Relaxed structures from a DFT study of interstitial H at the coincidence interface of Al3Sc(111) with Ti-terminated TiN(111)

They can include metastable forms and reference structures, such as a clean host or a free molecule. Learned potentials proposed many of the starting structures, and made any amorphous part.

A periodic cell (Al54HN36Sc18Ti48), relaxed in r2SCAN with the first 36 atoms held:
157
Lattice="8.6688 5.0049 0 -8.6688 5.0049 0 0 0 23.9776" pbc="T T T"
N -1.446 0.846 19.349
N 1.444 0.838 19.344
N -2.883 3.336 19.349
N -0.008 3.336 19.349
N 2.896 3.336 19.349
N 5.771 3.336 19.349
N -1.446 5.843 19.344
N 4.334 5.843 19.344
N -4.335 5.851 19.349
N 1.444 5.851 19.349
N 0.007 8.341 19.349
N 2.882 8.341 19.349
Ti 0.006 0.008 20.512
Ti 1.444 2.498 20.512
Ti -5.787 5.013 20.512
Ti -2.884 5.012 20.512
Ti -0.008 5.012 20.512
Ti 2.896 5.012 20.512
Ti 5.772 5.012 20.512
Ti -1.446 7.503 20.512
Ti 4.334 7.503 20.512
Ti -1.446 2.506 20.576
Ti 4.334 2.506 20.576
Ti 1.444 7.511 20.576
Al 0.046 1.645 22.808
Al 2.842 1.645 22.808
Al -7.225 4.228 22.808
Al -1.446 4.228 22.808
Al 4.334 4.228 22.808
Al -2.844 6.65 22.808
Al -0.047 6.65 22.808
Al 5.732 6.65 22.808
Al 2.936 6.65 22.808
Sc -4.335 4.174 23
Sc 1.444 4.174 23
Sc 7.223 4.174 23
Al 0.015 0.021 1.293
Sc -1.447 2.511 1.283
Al 1.442 2.487 1.294
Sc 4.332 2.51 1.281
Al -5.799 5.023 1.295
Al -2.874 5.025 1.293
Al -0.02 5.024 1.294
Al 2.905 5.025 1.295
Al 5.758 5.024 1.295
Al -1.448 7.492 1.293
Sc 1.442 7.515 1.28
Al 4.331 7.49 1.294
Sc 1.439 0.845 3.644
Sc -1.452 5.851 3.644
Sc 4.329 5.852 3.649
Al -1.45 0.854 3.669
Al -5.793 3.345 3.666
Al -2.892 3.346 3.664
Al -0.012 3.346 3.667
Al 2.888 3.346 3.664
Al 5.768 3.348 3.667
Al -4.342 5.857 3.664
Al 1.44 5.856 3.664
Al -0.004 8.354 3.66
Al -2.887 1.692 6.03
Al -0.013 1.685 6.024
Al 2.886 1.688 6.018
Al -7.235 4.184 6.022
Sc -4.352 4.185 6.034
Al -1.458 4.187 6.022
Sc 1.439 4.184 6.04
Al 4.329 4.185 6.025
Sc 7.216 4.188 6.041
Al -2.903 6.693 6.02
Al 0.004 6.709 5.997
Al 2.882 6.689 6.027
Al 0.034 5.09 8.281
Al -4.34 2.541 8.4
Al 1.458 2.529 8.386
Sc 4.325 2.528 8.407
Sc -1.436 2.559 8.437
Al -5.78 5.015 8.388
Al -2.979 5.033 8.363
Al 2.867 5.006 8.406
Al 5.796 5.02 8.397
Al 8.636 5.009 8.397
Al -1.457 7.548 8.394
Sc 1.438 7.525 8.412
H -0.893 4.135 9.573
Sc -1.434 5.79 10.634
Sc 1.44 0.847 10.67
Sc 4.334 5.841 10.676
Al -5.747 3.37 10.875
Al -2.981 3.358 10.9
Al 2.849 3.375 10.87
Al -4.338 5.795 10.867
Al 1.453 5.799 10.88
Al 7.22 5.789 10.87
Al -2.839 8.358 10.868
Al -0.05 8.366 10.874
Al 0.089 3.338 10.951
Ti -1.448 2.502 13.109
Ti 4.334 2.506 13.106
Ti 1.447 7.513 13.113
Ti -4.338 2.51 13.174
Ti 1.452 2.506 13.185
Ti -5.77 5.003 13.168
Ti -2.895 5.005 13.162
Ti 0.008 5.005 13.163
Ti 2.884 5.003 13.173
Ti 5.786 5 13.164
Ti 8.665 5.004 13.166
Ti -1.443 7.515 13.168
N -2.884 1.673 14.332
N -0.008 1.674 14.335
N -4.333 4.173 14.337
N -1.444 4.165 14.329
N 1.445 4.174 14.34
N 4.335 4.165 14.332
N 7.225 4.172 14.334
N -5.768 6.678 14.337
N -2.896 6.68 14.329
N 0.007 6.68 14.33
N 2.881 6.679 14.336
N 1.446 9.171 14.333
Ti 1.446 0.834 15.563
Ti -5.777 3.34 15.566
Ti -2.891 3.34 15.563
Ti 0.003 3.34 15.564
Ti 2.889 3.339 15.568
Ti 5.782 3.339 15.562
Ti -4.332 5.839 15.563
Ti -1.444 5.841 15.557
Ti 1.443 5.839 15.564
Ti 4.335 5.84 15.561
Ti 7.224 5.838 15.563
Ti -0.002 8.345 15.564
N 0 0.003 16.841
N -4.334 2.506 16.841
N -1.445 2.505 16.84
N 1.444 2.506 16.842
N 4.335 2.505 16.841
N -5.778 5.008 16.842
N -2.889 5.007 16.84
N -0.001 5.008 16.841
N 2.889 5.008 16.841
N 5.779 5.007 16.841
N -1.445 7.51 16.84
N 1.445 7.511 16.841
Ti -2.893 1.671 18.118
Ti 0.001 1.671 18.117
Ti 2.887 1.671 18.118
Ti -7.225 4.177 18.119
Ti -4.335 4.175 18.121
Ti -1.446 4.177 18.117
Ti 1.444 4.175 18.122
Ti 4.334 4.177 18.118
Ti 7.223 4.175 18.121
Ti -2.888 6.676 18.116
Ti -0.003 6.676 18.117
Ti 2.891 6.676 18.117

A slab (Al54HN36Sc18Ti48, net moment 6.5 μB), relaxed in r2SCAN with the first 36 atoms held:
157
Lattice="8.6688 5.0049 0 -8.6688 5.0049 0 0 0 34.71" pbc="T T F"
N -1.446 0.846 12.681
N 1.444 0.838 12.676
N -2.883 3.336 12.681
N -0.008 3.336 12.681
N 2.896 3.336 12.681
N 5.771 3.336 12.681
N -1.446 5.843 12.676
N 4.333 5.843 12.676
N -4.336 5.851 12.681
N 1.444 5.851 12.681
N 0.006 8.341 12.681
N 2.881 8.341 12.681
Ti 0.006 0.007 13.844
Ti 1.444 2.498 13.844
Ti -5.787 5.012 13.844
Ti -2.884 5.012 13.844
Ti -0.008 5.012 13.844
Ti 2.895 5.012 13.844
Ti 5.772 5.012 13.844
Ti -1.446 7.503 13.844
Ti 4.333 7.503 13.844
Ti -1.446 2.506 13.908
Ti 4.334 2.506 13.908
Ti 1.444 7.511 13.908
Al 0.046 1.645 16.14
Al 2.842 1.645 16.14
Al -7.225 4.228 16.14
Al -1.446 4.228 16.14
Al 4.334 4.228 16.14
Al -2.844 6.65 16.14
Al -0.048 6.65 16.14
Al 5.732 6.65 16.14
Al 2.935 6.65 16.14
Sc -4.336 4.174 16.332
Sc 1.444 4.174 16.332
Sc 7.223 4.174 16.332
H 1.444 0.837 5.466
Ti 0.006 0.007 6.5
Ti -4.339 2.509 6.499
Ti -1.45 2.508 6.499
Ti 1.444 2.497 6.5
Ti 4.339 2.507 6.499
Ti -5.786 5.011 6.5
Ti -2.896 5.008 6.499
Ti 0.002 5.002 6.499
Ti 2.886 5.002 6.498
Ti 5.784 5.008 6.499
Ti -1.442 7.515 6.499
Ti 1.445 7.504 6.5
N -2.892 1.673 7.661
N -0.002 1.672 7.66
N 2.89 1.672 7.659
N -7.225 4.173 7.659
N -4.327 4.169 7.662
N -1.448 4.174 7.661
N 1.444 4.184 7.662
N 4.335 4.174 7.661
N 7.215 4.169 7.662
N -2.889 6.678 7.662
N 0 6.675 7.661
N 2.888 6.675 7.662
Ti -1.445 0.833 8.891
Ti 1.444 0.837 8.895
Ti -5.777 3.343 8.891
Ti -2.892 3.34 8.893
Ti 0.003 3.341 8.891
Ti 2.885 3.341 8.891
Ti 5.779 3.34 8.893
Ti -4.336 5.838 8.891
Ti -1.446 5.842 8.888
Ti 1.444 5.841 8.893
Ti 4.334 5.842 8.888
Ti -0.004 8.348 8.891
N -0.002 0.003 10.172
N -4.335 2.507 10.172
N -1.445 2.505 10.173
N 1.444 2.506 10.172
N 4.332 2.505 10.173
N -5.78 5.008 10.172
N -2.892 5.008 10.172
N 0 5.008 10.172
N 2.887 5.008 10.172
N 5.779 5.008 10.172
N -1.446 7.512 10.172
N 1.444 7.512 10.173
Ti -2.892 1.671 11.451
Ti 0 1.671 11.451
Ti 2.888 1.671 11.451
Ti -7.225 4.176 11.451
Ti -4.336 4.174 11.453
Ti -1.445 4.176 11.451
Ti 1.444 4.175 11.453
Ti 4.333 4.176 11.451
Ti 7.223 4.175 11.453
Ti -2.89 6.676 11.451
Ti -0.002 6.677 11.451
Ti 2.89 6.677 11.451
Al 0.016 0.017 18.61
Sc -1.447 2.507 18.592
Al 1.443 2.484 18.608
Sc 4.334 2.508 18.591
Al -5.797 5.021 18.611
Al -2.873 5.022 18.61
Al -0.018 5.021 18.611
Al 2.906 5.022 18.609
Al 5.761 5.021 18.611
Al -1.446 7.489 18.608
Sc 1.444 7.513 18.591
Al 4.332 7.489 18.608
Al -1.448 0.848 20.984
Sc 1.442 0.843 20.964
Al -5.787 3.343 20.985
Al -2.89 3.343 20.984
Al -0.007 3.343 20.985
Al 2.889 3.343 20.984
Al 5.772 3.343 20.985
Sc -1.448 5.848 20.964
Sc 4.331 5.848 20.964
Al -4.337 5.853 20.984
Al 1.442 5.853 20.984
Al 0 8.348 20.985
Al -2.894 1.679 23.346
Al -0.004 1.679 23.347
Al 2.886 1.68 23.346
Al -7.229 4.182 23.348
Al -1.45 4.181 23.348
Al 4.329 4.182 23.347
Al -2.894 6.684 23.346
Al -0.004 6.684 23.346
Al 2.885 6.684 23.347
Sc -4.34 4.183 23.355
Sc 1.439 4.183 23.355
Sc 7.219 4.183 23.355
Al -4.342 2.549 25.749
Sc -1.454 2.517 25.686
Al 1.437 2.549 25.748
Sc 4.327 2.518 25.685
Sc 1.437 7.522 25.686
Al -1.452 7.554 25.749
Al -5.762 5.005 25.75
Al -2.923 5.004 25.752
Al 0.017 5.004 25.751
Al 2.856 5.003 25.752
Al 5.796 5.005 25.752
Al 8.636 5.004 25.752
Sc 1.436 0.855 28.034
Sc -1.454 5.859 28.036
Sc 4.323 5.859 28.037
Al -5.762 3.371 28.203
Al -2.924 3.369 28.197
Al 0.017 3.37 28.205
Al 2.853 3.37 28.197
Al 5.795 3.37 28.202
Al -4.343 5.828 28.204
Al 1.435 5.83 28.201
Al 7.215 5.829 28.205
Al -0.035 8.376 28.201

A slab (Al54HN36Sc18Ti48, net moment 6.6 μB), relaxed in r2SCAN with the first 36 atoms held:
157
Lattice="8.6688 5.0049 0 -8.6688 5.0049 0 0 0 34.71" pbc="T T F"
N -1.446 0.846 12.681
N 1.444 0.838 12.676
N -2.883 3.336 12.681
N -0.008 3.336 12.681
N 2.896 3.336 12.681
N 5.771 3.336 12.681
N -1.446 5.843 12.676
N 4.333 5.843 12.676
N -4.336 5.851 12.681
N 1.444 5.851 12.681
N 0.006 8.341 12.681
N 2.881 8.341 12.681
Ti 0.006 0.007 13.844
Ti 1.444 2.498 13.844
Ti -5.787 5.012 13.844
Ti -2.884 5.012 13.844
Ti -0.008 5.012 13.844
Ti 2.895 5.012 13.844
Ti 5.772 5.012 13.844
Ti -1.446 7.503 13.844
Ti 4.333 7.503 13.844
Ti -1.446 2.506 13.908
Ti 4.334 2.506 13.908
Ti 1.444 7.511 13.908
Al 0.046 1.645 16.14
Al 2.842 1.645 16.14
Al -7.225 4.228 16.14
Al -1.446 4.228 16.14
Al 4.334 4.228 16.14
Al -2.844 6.65 16.14
Al -0.048 6.65 16.14
Al 5.732 6.65 16.14
Al 2.935 6.65 16.14
Sc -4.336 4.174 16.332
Sc 1.444 4.174 16.332
Sc 7.223 4.174 16.332
H 7.223 4.173 5.332
Ti -1.445 2.508 6.502
Ti 1.438 2.497 6.498
Ti 4.331 2.503 6.502
Ti -5.79 5.006 6.499
Ti -2.886 5.017 6.499
Ti -0.004 5.017 6.499
Ti 2.899 5.006 6.499
Ti 5.807 4.991 6.49
Ti 8.64 4.991 6.49
Ti -1.445 7.542 6.49
Ti 1.447 7.508 6.503
Ti 4.341 7.501 6.499
N -2.888 1.669 7.658
N -0.003 1.669 7.659
N 2.888 1.671 7.661
N -7.228 4.173 7.658
N -4.335 4.174 7.654
N -1.446 4.175 7.661
N 1.444 4.174 7.654
N 4.337 4.173 7.658
N 7.223 4.174 7.716
N -2.889 6.68 7.658
N -0.002 6.68 7.658
N 2.89 6.676 7.661
Ti -1.446 0.848 8.901
Ti 1.443 0.836 8.889
Ti -5.778 3.339 8.89
Ti -2.891 3.342 8.891
Ti 0 3.342 8.89
Ti 2.886 3.339 8.891
Ti 5.769 3.334 8.901
Ti -4.337 5.84 8.89
Ti -1.445 5.844 8.889
Ti 1.445 5.84 8.89
Ti 4.335 5.841 8.889
Ti 0.009 8.339 8.901
N -0.002 0.003 10.174
N -4.334 2.507 10.171
N -1.446 2.509 10.176
N 1.443 2.507 10.171
N 4.331 2.504 10.176
N -5.78 5.007 10.171
N -2.892 5.008 10.171
N 0 5.008 10.171
N 2.888 5.007 10.171
N 5.779 5.008 10.174
N -1.446 7.512 10.174
N 1.446 7.509 10.176
Ti -2.893 1.671 11.452
Ti 0.001 1.671 11.452
Ti 2.888 1.672 11.45
Ti -7.225 4.177 11.452
Ti -4.336 4.175 11.452
Ti -1.446 4.176 11.45
Ti 1.444 4.175 11.452
Ti 4.333 4.177 11.452
Ti 7.223 4.175 11.454
Ti -2.889 6.675 11.452
Ti -0.003 6.675 11.452
Ti 2.889 6.677 11.45
Al 0.016 0.017 18.61
Sc -1.446 2.507 18.591
Al 1.443 2.484 18.608
Sc 4.333 2.507 18.591
Al -5.798 5.021 18.611
Al -2.874 5.022 18.61
Al -0.019 5.021 18.611
Al 2.906 5.022 18.61
Al 5.761 5.021 18.611
Al -1.447 7.489 18.608
Sc 1.443 7.512 18.591
Al 4.332 7.489 18.608
Al -1.448 0.847 20.985
Sc 1.441 0.842 20.965
Al -5.787 3.342 20.985
Al -2.89 3.343 20.985
Al -0.007 3.342 20.986
Al 2.889 3.343 20.985
Al 5.772 3.342 20.985
Sc -1.448 5.847 20.964
Sc 4.331 5.847 20.964
Al -4.338 5.852 20.985
Al 1.442 5.852 20.985
Al 0 8.348 20.985
Al -2.894 1.679 23.346
Al -0.004 1.679 23.347
Al 2.885 1.679 23.346
Al -7.229 4.182 23.348
Al -1.45 4.182 23.348
Al 4.329 4.182 23.348
Al -2.894 6.684 23.347
Al -0.005 6.684 23.346
Al 2.885 6.684 23.347
Sc -4.34 4.183 23.356
Sc 1.439 4.183 23.356
Sc 7.219 4.183 23.356
Al -4.342 2.549 25.749
Sc -1.452 2.518 25.686
Al 1.437 2.549 25.75
Sc 4.326 2.518 25.686
Sc 1.437 7.523 25.686
Al -1.452 7.554 25.749
Al -5.762 5.005 25.752
Al -2.922 5.004 25.752
Al 0.017 5.005 25.751
Al 2.857 5.004 25.752
Al 5.796 5.005 25.751
Al 8.636 5.004 25.752
Sc 1.435 0.854 28.037
Sc -1.454 5.859 28.036
Sc 4.325 5.859 28.035
Al -5.762 3.371 28.204
Al -2.926 3.371 28.2
Al 0.017 3.371 28.204
Al 2.854 3.371 28.2
Al 5.796 3.371 28.204
Al -4.344 5.83 28.204
Al 1.435 5.829 28.204
Al 7.215 5.83 28.204
Al -0.036 8.376 28.2

A slab (Al54HN36Sc18Ti48, net moment 7.5 μB), relaxed in r2SCAN with the first 36 atoms held:
157
Lattice="8.6688 5.0049 0 -8.6688 5.0049 0 0 0 34.71" pbc="T T F"
N -1.446 0.846 12.681
N 1.444 0.838 12.676
N -2.883 3.336 12.681
N -0.008 3.336 12.681
N 2.896 3.336 12.681
N 5.771 3.336 12.681
N -1.446 5.843 12.676
N 4.333 5.843 12.676
N -4.336 5.851 12.681
N 1.444 5.851 12.681
N 0.006 8.341 12.681
N 2.881 8.341 12.681
Ti 0.006 0.007 13.844
Ti 1.444 2.498 13.844
Ti -5.787 5.012 13.844
Ti -2.884 5.012 13.844
Ti -0.008 5.012 13.844
Ti 2.895 5.012 13.844
Ti 5.772 5.012 13.844
Ti -1.446 7.503 13.844
Ti 4.333 7.503 13.844
Ti -1.446 2.506 13.908
Ti 4.334 2.506 13.908
Ti 1.444 7.511 13.908
Al 0.046 1.645 16.14
Al 2.842 1.645 16.14
Al -7.225 4.228 16.14
Al -1.446 4.228 16.14
Al 4.334 4.228 16.14
Al -2.844 6.65 16.14
Al -0.048 6.65 16.14
Al 5.732 6.65 16.14
Al 2.935 6.65 16.14
Sc -4.336 4.174 16.332
Sc 1.444 4.174 16.332
Sc 7.223 4.174 16.332
Ti 0 0.002 6.499
Ti -4.335 2.505 6.499
Ti -1.445 2.505 6.501
Ti 1.445 2.505 6.499
Ti 4.334 2.505 6.501
Ti -5.779 5.007 6.499
Ti -2.89 5.007 6.499
Ti 0 5.007 6.499
Ti 2.889 5.007 6.499
Ti 5.779 5.007 6.499
Ti -1.445 7.51 6.499
Ti 1.445 7.51 6.501
N -2.89 1.672 7.662
N -0.001 1.671 7.662
N 2.889 1.672 7.662
N -7.225 4.174 7.662
N -4.335 4.174 7.662
N -1.446 4.174 7.662
N 1.444 4.174 7.662
N 4.334 4.174 7.662
N 7.223 4.174 7.662
N -2.89 6.676 7.663
N -0.001 6.676 7.662
N 2.889 6.676 7.662
Ti -1.446 0.837 8.893
Ti 1.444 0.837 8.891
Ti -5.78 3.34 8.893
Ti -2.891 3.34 8.893
Ti 0 3.34 8.893
Ti 2.888 3.34 8.893
Ti 5.779 3.34 8.893
Ti -4.335 5.842 8.893
Ti -1.445 5.842 8.891
Ti 1.444 5.842 8.893
Ti 4.334 5.842 8.891
Ti -0.001 8.345 8.893
N -0.002 0.003 10.173
N -4.335 2.507 10.173
N -1.446 2.506 10.175
N 1.444 2.507 10.173
N 4.334 2.506 10.175
N -5.779 5.008 10.173
N -2.891 5.008 10.173
N 0 5.008 10.173
N 2.888 5.008 10.173
N 5.779 5.008 10.173
N -1.446 7.512 10.173
N 1.444 7.511 10.175
Ti -2.892 1.671 11.452
Ti 0 1.671 11.452
Ti 2.887 1.671 11.452
Ti -7.225 4.176 11.452
Ti -4.336 4.175 11.453
Ti -1.446 4.176 11.452
Ti 1.444 4.175 11.453
Ti 4.333 4.176 11.452
Ti 7.223 4.175 11.453
Ti -2.89 6.676 11.451
Ti -0.002 6.676 11.452
Ti 2.89 6.676 11.451
Al 0.014 0.016 18.612
Sc -1.446 2.507 18.59
Al 1.443 2.484 18.608
Sc 4.333 2.507 18.591
Al -5.798 5.021 18.61
Al -2.873 5.022 18.609
Al -0.018 5.021 18.61
Al 2.906 5.022 18.61
Al 5.761 5.021 18.611
Al -1.446 7.489 18.608
Sc 1.444 7.513 18.59
Al 4.333 7.489 18.608
Al -1.447 0.846 20.985
Sc 1.443 0.843 20.965
Al -5.785 3.343 20.983
Al -2.889 3.343 20.984
Al -0.005 3.343 20.983
Al 2.89 3.342 20.985
Al 5.774 3.343 20.985
Sc -1.447 5.847 20.963
Sc 4.333 5.848 20.964
Al -4.337 5.853 20.985
Al 1.443 5.853 20.984
Al -0.001 8.348 20.986
Al -2.896 1.68 23.343
Al -0.007 1.681 23.344
Al 2.885 1.679 23.348
Al -7.23 4.178 23.346
Al -1.45 4.181 23.344
Al 4.329 4.181 23.341
Al -2.895 6.685 23.34
Al -0.005 6.683 23.343
Al 2.884 6.685 23.342
Sc -4.343 4.184 23.36
Sc 1.44 4.179 23.36
Sc 7.222 4.185 23.363
Sc -1.456 2.514 25.677
Sc 4.331 2.52 25.68
Al -2.904 5.004 25.723
Al 2.864 5.021 25.722
Sc 1.432 7.52 25.676
Al -1.452 7.552 25.75
Al -4.343 2.55 25.751
Al 1.436 2.549 25.769
Al -5.761 5.003 25.774
Al 0.018 5.003 25.756
Al 5.798 5.005 25.755
Al 8.65 5.012 25.767
Sc 4.313 5.849 28.029
Sc -1.47 5.856 28.028
Sc 1.455 0.868 28.078
Al -5.777 3.341 28.207
Al -2.926 3.347 28.21
Al -0.016 3.371 28.207
Al 2.824 3.423 28.16
Al 5.775 3.357 28.178
Al -4.311 5.783 28.162
Al 1.415 5.845 28.218
Al 7.204 5.826 28.216
Al -0.048 8.368 28.208
H 3.003 1.758 29.023

A slab (Al54HN36Sc18Ti48, net moment 7.5 μB), relaxed in r2SCAN with the first 36 atoms held:
157
Lattice="8.6688 5.0049 0 -8.6688 5.0049 0 0 0 34.71" pbc="T T F"
N -1.446 0.846 12.681
N 1.444 0.838 12.676
N -2.883 3.336 12.681
N -0.008 3.336 12.681
N 2.896 3.336 12.681
N 5.771 3.336 12.681
N -1.446 5.843 12.676
N 4.333 5.843 12.676
N -4.336 5.851 12.681
N 1.444 5.851 12.681
N 0.006 8.341 12.681
N 2.881 8.341 12.681
Ti 0.006 0.007 13.844
Ti 1.444 2.498 13.844
Ti -5.787 5.012 13.844
Ti -2.884 5.012 13.844
Ti -0.008 5.012 13.844
Ti 2.895 5.012 13.844
Ti 5.772 5.012 13.844
Ti -1.446 7.503 13.844
Ti 4.333 7.503 13.844
Ti -1.446 2.506 13.908
Ti 4.334 2.506 13.908
Ti 1.444 7.511 13.908
Al 0.046 1.645 16.14
Al 2.842 1.645 16.14
Al -7.225 4.228 16.14
Al -1.446 4.228 16.14
Al 4.334 4.228 16.14
Al -2.844 6.65 16.14
Al -0.048 6.65 16.14
Al 5.732 6.65 16.14
Al 2.935 6.65 16.14
Sc -4.336 4.174 16.332
Sc 1.444 4.174 16.332
Sc 7.223 4.174 16.332
Ti 0 0.002 6.499
Ti -4.335 2.505 6.499
Ti -1.445 2.505 6.501
Ti 1.445 2.505 6.499
Ti 4.334 2.505 6.501
Ti -5.779 5.007 6.499
Ti -2.89 5.007 6.499
Ti 0 5.007 6.499
Ti 2.889 5.007 6.499
Ti 5.779 5.007 6.499
Ti -1.445 7.51 6.499
Ti 1.445 7.51 6.501
N -2.89 1.672 7.662
N -0.001 1.672 7.662
N 2.889 1.672 7.662
N -7.225 4.174 7.662
N -4.335 4.174 7.662
N -1.445 4.174 7.662
N 1.444 4.174 7.662
N 4.334 4.174 7.662
N 7.223 4.174 7.662
N -2.89 6.676 7.662
N -0.001 6.677 7.662
N 2.889 6.676 7.662
Ti -1.446 0.837 8.893
Ti 1.444 0.837 8.89
Ti -5.78 3.34 8.893
Ti -2.891 3.34 8.893
Ti 0 3.34 8.893
Ti 2.888 3.34 8.893
Ti 5.779 3.34 8.893
Ti -4.335 5.842 8.893
Ti -1.446 5.842 8.89
Ti 1.444 5.842 8.893
Ti 4.334 5.842 8.89
Ti -0.001 8.345 8.893
N -0.002 0.003 10.173
N -4.335 2.507 10.173
N -1.446 2.506 10.175
N 1.444 2.507 10.173
N 4.334 2.506 10.175
N -5.779 5.008 10.173
N -2.891 5.008 10.173
N 0 5.008 10.173
N 2.888 5.008 10.173
N 5.779 5.008 10.173
N -1.446 7.512 10.173
N 1.444 7.511 10.175
Ti -2.892 1.671 11.452
Ti 0 1.671 11.452
Ti 2.887 1.671 11.452
Ti -7.225 4.176 11.452
Ti -4.336 4.175 11.453
Ti -1.446 4.176 11.452
Ti 1.444 4.175 11.453
Ti 4.333 4.176 11.451
Ti 7.223 4.175 11.453
Ti -2.889 6.676 11.451
Ti -0.002 6.676 11.452
Ti 2.89 6.676 11.451
Al 0.015 0.016 18.61
Sc -1.446 2.506 18.592
Al 1.443 2.483 18.608
Sc 4.333 2.506 18.592
Al -5.797 5.02 18.611
Al -2.874 5.021 18.609
Al -0.019 5.019 18.61
Al 2.905 5.021 18.61
Al 5.761 5.02 18.61
Al -1.447 7.488 18.607
Sc 1.443 7.511 18.594
Al 4.332 7.488 18.607
Al -1.449 0.847 20.984
Sc 1.441 0.84 20.966
Al -5.785 3.341 20.984
Al -2.889 3.341 20.984
Al -0.008 3.34 20.985
Al 2.889 3.341 20.984
Al 5.771 3.34 20.985
Sc -1.448 5.846 20.963
Sc 4.331 5.846 20.963
Al -4.337 5.852 20.983
Al 1.442 5.852 20.988
Al -0.003 8.347 20.984
Al -2.895 1.677 23.347
Al -0.008 1.677 23.346
Al 2.888 1.676 23.346
Sc -4.338 4.18 23.349
Al -1.45 4.175 23.345
Al 4.329 4.176 23.345
Al -2.893 6.682 23.348
Al -0.009 6.682 23.35
Al -7.229 4.173 23.352
Sc 1.439 4.178 23.355
Sc 7.216 4.18 23.35
Al 2.889 6.682 23.35
Al -4.341 2.549 25.742
Sc -1.448 2.508 25.696
Sc 4.322 2.508 25.696
Al 1.437 2.554 25.732
Al -5.766 4.999 25.745
Al -2.92 4.997 25.749
Al 0.008 5.012 25.729
Al 2.867 5.011 25.728
Al 5.794 4.998 25.748
Al 8.639 4.998 25.746
Sc 1.437 7.511 25.697
Al -1.453 7.554 25.741
Sc 1.435 0.897 28.028
Sc -1.449 5.862 28.026
Sc 4.32 5.863 28.026
Al -5.769 3.378 28.208
Al -2.944 3.372 28.216
Al -0.083 3.39 28.192
Al 2.953 3.39 28.187
Al 5.815 3.371 28.221
Al -4.331 5.82 28.192
Al 1.435 5.82 28.189
Al 7.203 5.819 28.194
Al -0.029 8.381 28.202
H 1.439 2.676 28.999
